Relaxed surfaces of SiBaCa (F-43m)

Miller indices refer to the conventional cell with roughly a = 7.6 Å. A slab's termination, or an adsorbate's site, needn't be the most stable one. Unless it was free, the lattice is the bulk crystal's, which may come from another functional.

A (111) slab (4 Ba, 4 Ca and 4 Si atoms), relaxed in r2SCAN+rVV10 with the first 6 atoms held:
12
Lattice="5.3784 0 0 -2.6892 4.6578 0 0 0 31.1699" pbc="T T F"
Ba 0 3.105 12.291
Si 2.689 1.553 13.389
Ca 0 0 14.487
Ba 2.689 1.553 16.683
Si 0 0 17.781
Ca 0 3.105 18.879
Ba 0 0 7.704
Si 0 3.105 8.973
Ca 2.689 1.553 10.084
Ba 0 0 21.059
Si 0 3.105 22.194
Ca 2.689 1.553 23.097

A (110) slab (6 Ba, 6 Ca and 6 Si atoms), relaxed in r2SCAN+rVV10:
18
Lattice="5.3784 0 0 0 7.6061 0 0 0 29.2459" pbc="T T F"
Ba 0 0.122 7.616
Si 2.689 5.7 8.109
Ca 0 4.205 8.359
Si 0 1.808 10.448
Ca 2.689 7.475 10.484
Ba 2.689 3.635 10.716
Ba 0 7.558 13.183
Ca 0 3.784 13.373
Si 2.689 5.644 13.351
Si 0 1.841 15.895
Ca 2.689 7.587 15.873
Ba 2.689 3.755 16.063
Ba 0 7.438 18.53
Ca 0 3.672 18.762
Si 2.689 5.611 18.798
Ca 2.689 0.402 20.886
Si 0 1.897 21.137
Ba 2.689 3.925 21.63

A (331) slab (9 Ba, 9 Ca and 9 Si atoms), relaxed in r2SCAN+rVV10 with the first 11 atoms held:
27
Lattice="5.3784 0 0 2.6892 11.7219 0 0 0 30.6322" pbc="T T F"
Ca 5.378 4.936 12.262
Ba 5.378 1.234 13.135
Si 5.378 11.105 13.571
Ca 2.689 9.254 14.007
Ba 2.689 5.552 14.88
Si 5.378 3.702 15.316
Ca 2.689 1.851 15.752
Ba 5.378 9.871 16.625
Si 2.689 8.02 17.061
Ca 5.378 6.169 17.497
Ba 5.378 2.468 18.37
Ba 5.378 0.423 7.691
Si 5.378 10.222 8.527
Ca 2.689 8.768 9.043
Ba 2.689 4.404 9.432
Si 5.378 2.586 10.142
Ca 2.689 0.694 10.568
Ba 5.378 8.634 11.452
Si 2.689 6.783 11.737
Si 2.689 0.627 18.987
Ca 2.689 10.495 19.392
Ba 2.689 6.781 20.004
Si 5.378 4.924 20.514
Ca 2.689 3.312 20.755
Si 2.689 9.15 22.155
Ba 5.378 11.086 22.154
Ca 5.378 7.401 22.428

A (211) slab (20 Ba, 20 Ca and 20 Si atoms), relaxed in r2SCAN+rVV10 with the first 30 atoms held:
60
Lattice="10.7567 0 0 5.3784 13.1742 0 0 0 31.326" pbc="T T F"
Si 5.378 1.098 12.558
Si 10.757 1.098 12.558
Ba 5.378 4.391 12.558
Ba 10.757 4.391 12.558
Ca 5.378 10.979 12.558
Ca 10.757 10.979 12.558
Ca 2.689 2.196 14.11
Ca 8.068 2.196 14.11
Si 2.689 5.489 14.11
Si 8.068 5.489 14.11
Ba 8.068 8.783 14.11
Ba 13.446 8.783 14.11
Ba 0 0 15.663
Ba 5.378 0 15.663
Ca 5.378 6.587 15.663
Ca 10.757 6.587 15.663
Si 5.378 9.881 15.663
Si 10.757 9.881 15.663
Si 2.689 1.098 17.216
Si 8.068 1.098 17.216
Ba 2.689 4.391 17.216
Ba 8.068 4.391 17.216
Ca 8.068 10.979 17.216
Ca 13.446 10.979 17.216
Ca 5.378 2.196 18.768
Ca 10.757 2.196 18.768
Si 5.378 5.489 18.768
Si 10.757 5.489 18.768
Ba 5.378 8.783 18.768
Ba 10.757 8.783 18.768
Ba 8.068 4.739 7.55
Ca 13.446 11.802 8.132
Si 8.068 1.445 8.187
Ba 5.528 8.806 9.257
Ba 10.608 8.806 9.257
Si 5.558 5.59 9.542
Si 10.577 5.59 9.542
Ca 5.782 2.554 9.574
Ca 10.353 2.554 9.574
Ca 2.689 6.344 10.51
Si 13.446 9.912 10.707
Ba 8.068 13.135 10.867
Ca 8.068 6.518 11.05
Si 8.068 9.911 11.086
Ba 8.068 0.019 11.183
Ca 8.068 6.786 19.921
Ba 8.068 13.148 20.111
Ca 2.689 6.392 20.255
Si 8.068 9.858 20.28
Ba 8.068 0.16 20.528
Si 13.446 9.842 20.605
Ca 5.51 11.195 21.632
Ca 10.625 11.195 21.632
Si 5.216 1.09 21.658
Si 10.919 1.09 21.658
Ba 5.595 4.315 22.009
Ba 10.54 4.315 22.009
Ca 2.689 2.154 22.972
Si 2.689 5.176 22.95
Ba 13.446 8.218 23.477
